Relaxed structures: F-43m BP(110) on F-43m CdSe(110)

6 cells of BP(110) on 3 of CdSe(110), with [1-11] along [1-1-2]; the film is strained by −4.5% and −4.5% in the plane and +1.7% along its normal. The learned potential PET-MAD placed the film on the substrate, for up to three pairs of terminations. DFT then relaxed up to 6 Å on each side of the interface, with the rest of the substrate held and the rest of the film rigid, and the same atoms of each slab alone.

The interface (84 B, 33 Cd, 84 P and 33 Se atoms), relaxed in r2SCAN+rVV10:
234
Lattice="4.3211 6.1109 0 -8.6421 6.1109 0 0 0 60.48" pbc="T T F"
Se -2.155 1.693 7.7
Se -6.476 7.804 7.7
Se -2.155 7.804 7.7
Cd 0.005 0.479 8.432
Cd -4.316 6.59 8.432
Cd 0.005 6.59 8.432
Cd -2.156 3.071 9.925
Cd 2.165 3.071 9.925
Cd -2.156 9.182 9.925
Se -4.318 4.598 10.094
Se 0.003 4.598 10.094
Se -4.318 10.708 10.094
Se -2.156 1.574 12.162
Se -6.477 7.685 12.162
Se -2.156 7.685 12.162
Cd 0.005 0.041 12.251
Cd -4.316 6.152 12.251
Cd 0.005 6.152 12.251
Cd -2.16 3.055 14.357
Cd 2.16 3.055 14.357
Se -4.321 4.583 14.357
Se 0 4.583 14.357
Cd -2.16 9.166 14.357
Se -4.321 10.694 14.357
Cd 0 0 16.517
Se -2.161 1.528 16.517
Cd -4.321 6.111 16.517
Cd 0 6.111 16.517
Se -6.482 7.639 16.517
Se -2.161 7.639 16.517
Cd -2.16 3.055 18.678
Cd 2.16 3.055 18.678
Se -4.321 4.583 18.678
Se 0 4.583 18.678
Cd -2.16 9.166 18.678
Se -4.321 10.694 18.678
Cd 0 0 20.838
Se -2.16 1.528 20.838
Cd -4.321 6.111 20.838
Cd 0 6.111 20.838
Se -6.482 7.639 20.838
Se -2.161 7.639 20.838
Cd -2.16 3.055 22.999
Cd 2.16 3.055 22.999
Se -4.321 4.583 22.999
Se 0 4.583 22.999
Cd -2.16 9.166 22.999
Se -4.321 10.694 22.999
Cd -4.306 6.24 25.021
Cd -0.029 6.184 25.115
Se -6.527 7.606 25.099
Se -2.177 1.556 25.232
Cd 4.272 6.093 25.169
Se -2.159 7.742 25.256
Se -4.283 4.634 27.093
Se 0.034 4.506 27.153
Cd -6.458 9.068 27.297
Se -4.418 10.711 27.334
Cd -2.109 3.056 27.427
Cd -2.169 9.385 27.394
Cd -4.494 6.336 29.035
Se -6.8 7.398 29.274
Cd 3.766 5.846 29.639
Cd 0.56 4.713 29.691
Se -2.614 8.067 29.863
Se -3.038 3.357 30.005
P -5.662 9.707 31.191
P 0.025 2.684 31.305
B 0.371 6.24 31.276
B -6.81 8.202 31.272
P -2.891 10.782 31.3
B -1.012 1.102 31.358
P -1.46 6.55 31.42
B -3.825 9.144 31.413
B -2.556 4.975 31.456
P -4.311 5.641 31.457
P 1.528 7.703 31.458
B -5.474 4.244 31.731
B 2.604 4.582 32.902
P 0.766 5.17 32.944
P -6.455 7.187 32.927
B -0.285 3.588 32.995
B -7.509 5.626 33.002
P 3.64 6.176 32.959
B -1.788 7.572 33.043
P -3.566 8.178 33.04
B -3.189 2.542 33.077
P -2.103 4.081 33.085
B -4.655 6.653 33.062
P -0.693 9.12 33.055
B -1.018 1.022 34.624
P 0.05 2.592 34.622
B 0.426 6.1 34.626
B -6.789 8.165 34.594
B -3.921 9.194 34.639
P -5.735 9.732 34.587
P -2.851 10.747 34.633
B -5.37 4.068 34.664
B -2.48 5.089 34.674
P -4.294 5.626 34.653
P -1.393 6.62 34.667
P 1.49 7.654 34.672
B 2.575 4.586 36.248
P -6.443 7.173 36.243
B -3.193 2.545 36.278
B -0.306 3.562 36.262
P -2.119 4.094 36.282
P 0.764 5.116 36.262
B -7.51 5.613 36.267
P 3.644 6.147 36.257
B -4.637 6.624 36.271
B -1.755 7.641 36.269
P -3.569 8.184 36.259
P -0.683 9.191 36.277
B -1.03 1.019 37.891
P 0.039 2.579 37.891
B -5.351 4.075 37.891
B -2.47 5.093 37.891
P -4.283 5.635 37.891
B 0.411 6.112 37.891
P -1.402 6.653 37.891
P 1.479 7.671 37.891
B -6.791 8.149 37.891
B -3.911 9.167 37.891
P -5.723 9.708 37.891
P -2.842 10.727 37.891
B -3.19 2.547 39.519
B -0.31 3.565 39.519
P -2.122 4.107 39.519
B 2.571 4.584 39.519
P 0.759 5.125 39.519
B -7.511 5.602 39.519
P 3.639 6.144 39.519
B -4.631 6.621 39.519
P -6.443 7.162 39.519
B -1.75 7.639 39.519
P -3.562 8.181 39.519
P -0.682 9.199 39.519
B -1.03 1.019 41.147
P 0.039 2.579 41.147
B -5.351 4.075 41.147
B -2.47 5.093 41.147
P -4.283 5.635 41.147
B 0.411 6.112 41.147
P -1.402 6.653 41.147
P 1.479 7.671 41.147
B -6.791 8.149 41.147
B -3.911 9.167 41.147
P -5.723 9.708 41.147
P -2.842 10.727 41.147
B -3.19 2.547 42.775
B -0.31 3.565 42.775
P -2.122 4.107 42.775
B 2.571 4.584 42.775
P 0.759 5.125 42.775
B -7.511 5.602 42.775
P 3.639 6.144 42.775
B -4.631 6.621 42.775
P -6.443 7.162 42.775
B -1.75 7.639 42.775
P -3.562 8.181 42.775
P -0.682 9.199 42.775
B -1.03 1.019 44.403
P 0.039 2.579 44.403
B -5.351 4.075 44.403
B -2.47 5.093 44.403
P -4.283 5.635 44.403
B 0.411 6.112 44.403
P -1.402 6.653 44.403
P 1.479 7.671 44.403
B -6.791 8.149 44.403
B -3.911 9.167 44.403
P -5.723 9.708 44.403
P -2.842 10.727 44.403
B -3.19 2.547 46.031
B -0.31 3.565 46.031
P -2.122 4.107 46.031
B 2.571 4.584 46.031
P 0.759 5.125 46.031
B -7.511 5.602 46.031
P 3.639 6.144 46.031
B -4.631 6.621 46.031
P -6.443 7.162 46.031
B -1.75 7.639 46.031
P -3.562 8.181 46.031
P -0.682 9.199 46.031
B -1.03 1.019 47.659
P 0.039 2.579 47.659
B -5.351 4.075 47.659
B -2.47 5.093 47.659
P -4.283 5.635 47.659
B 0.411 6.112 47.659
P -1.402 6.653 47.659
P 1.479 7.671 47.659
B -6.791 8.149 47.659
B -3.911 9.167 47.659
P -5.723 9.708 47.659
P -2.842 10.727 47.659
B -3.191 2.547 49.271
B -0.31 3.566 49.271
P -2.123 4.111 49.298
B 2.571 4.584 49.271
P 0.758 5.13 49.298
B -7.511 5.603 49.271
P 3.638 6.148 49.298
B -4.631 6.621 49.271
P -6.444 7.167 49.298
B -1.75 7.64 49.271
P -3.564 8.185 49.298
P -0.683 9.204 49.298
P 0.041 2.58 50.911
P -4.28 5.636 50.911
P -1.4 6.654 50.911
P 1.481 7.673 50.911
P -5.721 9.71 50.911
P -2.84 10.728 50.911
B -1.029 1.022 50.954
B -5.35 4.077 50.954
B -2.469 5.096 50.954
B 0.412 6.114 50.954
B -6.79 8.151 50.954
B -3.909 9.17 50.954
B -3.287 2.819 52.236
B -0.406 3.837 52.236
B 2.474 4.856 52.236
B -7.608 5.874 52.236
B -4.727 6.893 52.236
B -1.847 7.911 52.236
P -2.161 4.218 52.766
P 0.72 5.237 52.766
P 3.601 6.255 52.766
P -6.482 7.274 52.766
P -3.601 8.292 52.766
P -0.72 9.311 52.766

The strained slab of F-43m BP(110) alone (84 B and 84 P atoms), relaxed in r2SCAN+rVV10:
168
Lattice="4.3211 6.1109 0 -8.6421 6.1109 0 0 0 35.84" pbc="T T F"
P -0.021 2.719 7.101
P -4.342 5.774 7.101
P -1.461 6.793 7.101
P 1.42 7.812 7.101
P -5.782 9.849 7.101
P -2.902 10.867 7.101
B -1.143 1.311 7.638
B -5.465 4.366 7.638
B -2.583 5.384 7.638
B 0.297 6.403 7.638
B -6.904 8.44 7.638
B -4.024 9.458 7.638
B -3.207 2.56 8.935
B -0.325 3.578 8.936
B 2.555 4.596 8.936
B -7.528 5.615 8.936
B -4.647 6.633 8.936
B -1.766 7.652 8.936
P -2.136 4.117 8.966
P 0.745 5.136 8.966
P 3.625 6.154 8.966
P -6.458 7.172 8.965
P -3.577 8.191 8.966
P -0.696 9.209 8.966
B -1.045 1.029 10.612
P 0.024 2.588 10.579
B -5.367 4.084 10.613
B -2.486 5.102 10.613
P -4.298 5.643 10.579
B 0.395 6.121 10.612
P -1.417 6.661 10.579
P 1.464 7.681 10.578
B -6.807 8.157 10.613
B -3.927 9.176 10.612
P -5.739 9.717 10.579
P -2.858 10.735 10.578
B -3.204 2.553 12.218
B -0.323 3.572 12.218
P -2.134 4.109 12.226
B 2.557 4.59 12.218
P 0.746 5.128 12.226
B -7.525 5.608 12.218
P 3.627 6.146 12.226
B -4.645 6.627 12.218
P -6.455 7.164 12.227
B -1.764 7.645 12.218
P -3.575 8.183 12.226
P -0.694 9.201 12.226
B -1.044 1.023 13.847
P 0.025 2.583 13.847
B -5.365 4.079 13.847
B -2.484 5.097 13.847
P -4.296 5.639 13.847
B 0.397 6.116 13.847
P -1.416 6.657 13.847
P 1.465 7.675 13.847
B -6.805 8.153 13.847
B -3.925 9.171 13.847
P -5.737 9.713 13.847
P -2.856 10.731 13.847
B -3.204 2.551 15.475
B -0.324 3.569 15.475
P -2.136 4.111 15.475
B 2.557 4.588 15.475
P 0.745 5.129 15.475
B -7.525 5.606 15.475
P 3.626 6.148 15.475
B -4.645 6.625 15.475
P -6.457 7.166 15.475
B -1.764 7.643 15.475
P -3.576 8.185 15.475
P -0.696 9.203 15.475
B -1.044 1.023 17.103
P 0.025 2.583 17.103
B -5.365 4.079 17.103
B -2.484 5.097 17.103
P -4.296 5.639 17.103
B 0.397 6.116 17.103
P -1.416 6.657 17.103
P 1.465 7.675 17.103
B -6.805 8.153 17.103
B -3.925 9.171 17.103
P -5.737 9.713 17.103
P -2.856 10.731 17.103
B -3.204 2.551 18.731
B -0.324 3.569 18.731
P -2.136 4.111 18.731
B 2.557 4.588 18.731
P 0.745 5.129 18.731
B -7.525 5.606 18.731
P 3.626 6.148 18.731
B -4.645 6.625 18.731
P -6.457 7.166 18.731
B -1.764 7.643 18.731
P -3.576 8.185 18.731
P -0.696 9.203 18.731
B -1.044 1.023 20.359
P 0.025 2.583 20.359
B -5.365 4.079 20.359
B -2.484 5.097 20.359
P -4.296 5.639 20.359
B 0.397 6.116 20.359
P -1.416 6.657 20.359
P 1.465 7.675 20.359
B -6.805 8.153 20.359
B -3.925 9.171 20.359
P -5.737 9.713 20.359
P -2.856 10.731 20.359
B -3.204 2.551 21.988
B -0.324 3.569 21.988
P -2.136 4.111 21.987
B 2.557 4.588 21.988
P 0.745 5.129 21.987
B -7.525 5.606 21.988
P 3.626 6.148 21.987
B -4.645 6.625 21.988
P -6.457 7.166 21.987
B -1.764 7.643 21.988
P -3.576 8.185 21.987
P -0.696 9.203 21.987
B -1.044 1.023 23.616
P 0.025 2.583 23.615
B -5.365 4.079 23.616
B -2.484 5.097 23.616
P -4.296 5.639 23.615
B 0.397 6.116 23.616
P -1.416 6.657 23.615
P 1.465 7.675 23.615
B -6.805 8.153 23.616
B -3.925 9.171 23.616
P -5.737 9.713 23.615
P -2.856 10.731 23.615
B -3.204 2.551 25.227
B -0.324 3.57 25.227
B 2.557 4.588 25.227
B -7.525 5.607 25.227
B -4.645 6.625 25.227
B -1.764 7.644 25.227
P -2.137 4.115 25.254
P 0.744 5.134 25.254
P 3.624 6.152 25.254
P -6.458 7.171 25.254
P -3.577 8.189 25.254
P -0.697 9.208 25.254
B -1.042 1.026 26.911
P 0.027 2.584 26.867
B -5.364 4.082 26.911
B -2.483 5.1 26.911
P -4.294 5.64 26.867
B 0.398 6.119 26.911
P -1.413 6.658 26.867
P 1.467 7.677 26.867
B -6.804 8.155 26.911
B -3.923 9.174 26.911
P -5.734 9.714 26.867
P -2.854 10.732 26.867
B -3.301 2.823 28.192
B -0.42 3.841 28.192
B 2.461 4.86 28.192
B -7.622 5.878 28.192
B -4.741 6.897 28.192
B -1.861 7.915 28.192
P -2.175 4.223 28.722
P 0.706 5.241 28.722
P 3.587 6.259 28.722
P -6.496 7.278 28.722
P -3.615 8.296 28.722
P -0.734 9.315 28.722
